Relaxed point defects in RbCuHfS3 (Cmcm)

Each is one defect in a periodic cell, named by the atoms that it adds and removes. Nearby atoms may have rearranged, and its site needn't be the most stable one. Unless it was free, the lattice is the bulk crystal's, which may come from another functional.

One interstitial H atom (Cu10HHf10Rb10S30, charge +1), loosely relaxed in r2SCAN:
61
Lattice="0 0 9.7724 -9.3437 -7.3719 0 9.3437 -7.3719 0" pbc="T T T"
Hf -1.879 -7.372 0
Hf 1.883 -7.371 0.001
S -1.866 -13.049 0.472
S 1.871 -13.048 0.471
S -3.738 -5.685 0.477
S 0.002 -5.693 0.481
S 3.741 -5.683 0.477
Rb 0.001 -10.969 2.311
Rb -3.745 -10.947 2.411
Rb 3.747 -10.946 2.411
S -5.623 -8.195 2.445
S 5.626 -8.195 2.445
Cu 0.002 -6.865 2.436
Cu -7.477 -6.805 2.443
Cu -3.747 -6.822 2.443
Cu 3.751 -6.82 2.442
Cu 7.48 -6.806 2.443
Rb -1.853 -3.583 2.426
Rb 1.855 -3.583 2.427
S 0.002 -0.816 2.443
S -1.893 -8.211 2.454
S 1.897 -8.21 2.455
S -1.855 -13.023 4.405
S 1.859 -13.02 4.405
S 0.002 -5.772 4.432
S -3.787 -5.639 4.397
S 3.79 -5.635 4.396
Hf -2.037 -7.289 4.833
Hf 2.041 -7.286 4.835
Hf 0.004 -14.721 4.875
Hf -5.68 -7.392 4.892
Hf 5.677 -7.391 4.892
H 0.02 -10.335 5.179
S -3.754 -9.068 5.353
S 3.755 -9.069 5.355
S 0.009 -9.004 5.41
S -1.849 -1.701 5.365
S 1.853 -1.705 5.365
S 0.002 -13.905 7.326
Cu -7.479 -7.923 7.329
Cu -3.741 -7.938 7.328
Cu 3.743 -7.935 7.329
Cu 7.482 -7.92 7.328
S -5.607 -6.553 7.323
S -1.862 -6.581 7.312
S 1.865 -6.578 7.314
S 5.609 -6.551 7.323
Rb -3.716 -3.8 7.34
Rb 0.002 -3.818 7.342
Rb 3.718 -3.8 7.341
Rb -1.914 -11.183 7.424
Rb 1.917 -11.18 7.427
Cu 0.001 -7.947 7.428
S -3.746 -9.077 9.297
S 0.002 -9.089 9.341
S 3.749 -9.076 9.297
S -1.861 -1.704 9.288
S 1.863 -1.707 9.289
Hf -5.615 -7.385 9.767
Hf 5.617 -7.383 9.767
Hf 0.002 -0.008 9.763

One interstitial H atom (Cu10HHf10Rb10S30, charge -1), loosely relaxed in r2SCAN:
61
Lattice="0 0 9.7724 -9.3437 -7.3719 0 9.3437 -7.3719 0" pbc="T T T"
Hf -5.594 -7.391 0.001
Hf -0.009 -0.02 0.001
Hf 1.871 -7.164 0.157
S -1.803 -13.067 0.487
S 1.87 -13.068 0.483
S -3.799 -5.695 0.488
S -0.268 -5.609 0.472
S 4.01 -5.612 0.472
H 1.871 -5.83 1.354
Rb 3.726 -10.95 2.418
Rb 0.014 -10.948 2.419
S -5.612 -8.234 2.45
Cu -7.472 -6.85 2.443
Cu -3.758 -6.851 2.446
Cu -0.052 -6.827 2.433
Cu 3.801 -6.831 2.432
Cu 7.503 -6.849 2.446
Rb 1.871 -3.578 2.407
S 0.01 -0.862 2.45
Rb -3.7 -10.955 2.465
S -1.889 -8.233 2.451
S 1.871 -8.203 2.492
S 5.635 -8.234 2.451
Rb -1.902 -3.584 2.468
S -1.855 -13.057 4.403
S 1.87 -13.06 4.401
S -3.749 -5.685 4.402
S -0.011 -5.674 4.397
S 3.753 -5.675 4.396
Hf -5.606 -7.388 4.886
Hf -1.87 -7.379 4.87
Hf 5.611 -7.38 4.869
Hf 1.871 -7.344 4.942
Hf 0.002 -0.016 4.885
S -3.737 -9.084 5.366
S 0.007 -9.055 5.392
S 3.734 -9.055 5.392
S -1.866 -1.712 5.367
S 1.87 -1.714 5.366
S 0.01 -13.921 7.321
Cu -7.474 -7.94 7.33
Cu -3.756 -7.938 7.33
Cu 0 -7.865 7.336
Cu 3.74 -7.866 7.337
Cu 7.496 -7.937 7.329
S -5.614 -6.55 7.321
S -1.898 -6.544 7.306
S 5.638 -6.545 7.307
Rb -0.015 -3.796 7.327
Rb 3.757 -3.796 7.328
Rb -1.855 -11.156 7.377
Rb 1.87 -11.141 7.365
S 1.87 -6.48 7.357
Rb -3.748 -3.787 7.375
S -3.771 -9.096 9.288
S 0.02 -9.021 9.299
S 3.721 -9.022 9.3
S -1.833 -1.725 9.287
S 1.87 -1.721 9.287
Hf -1.84 -7.404 9.743
Hf 5.582 -7.405 9.743
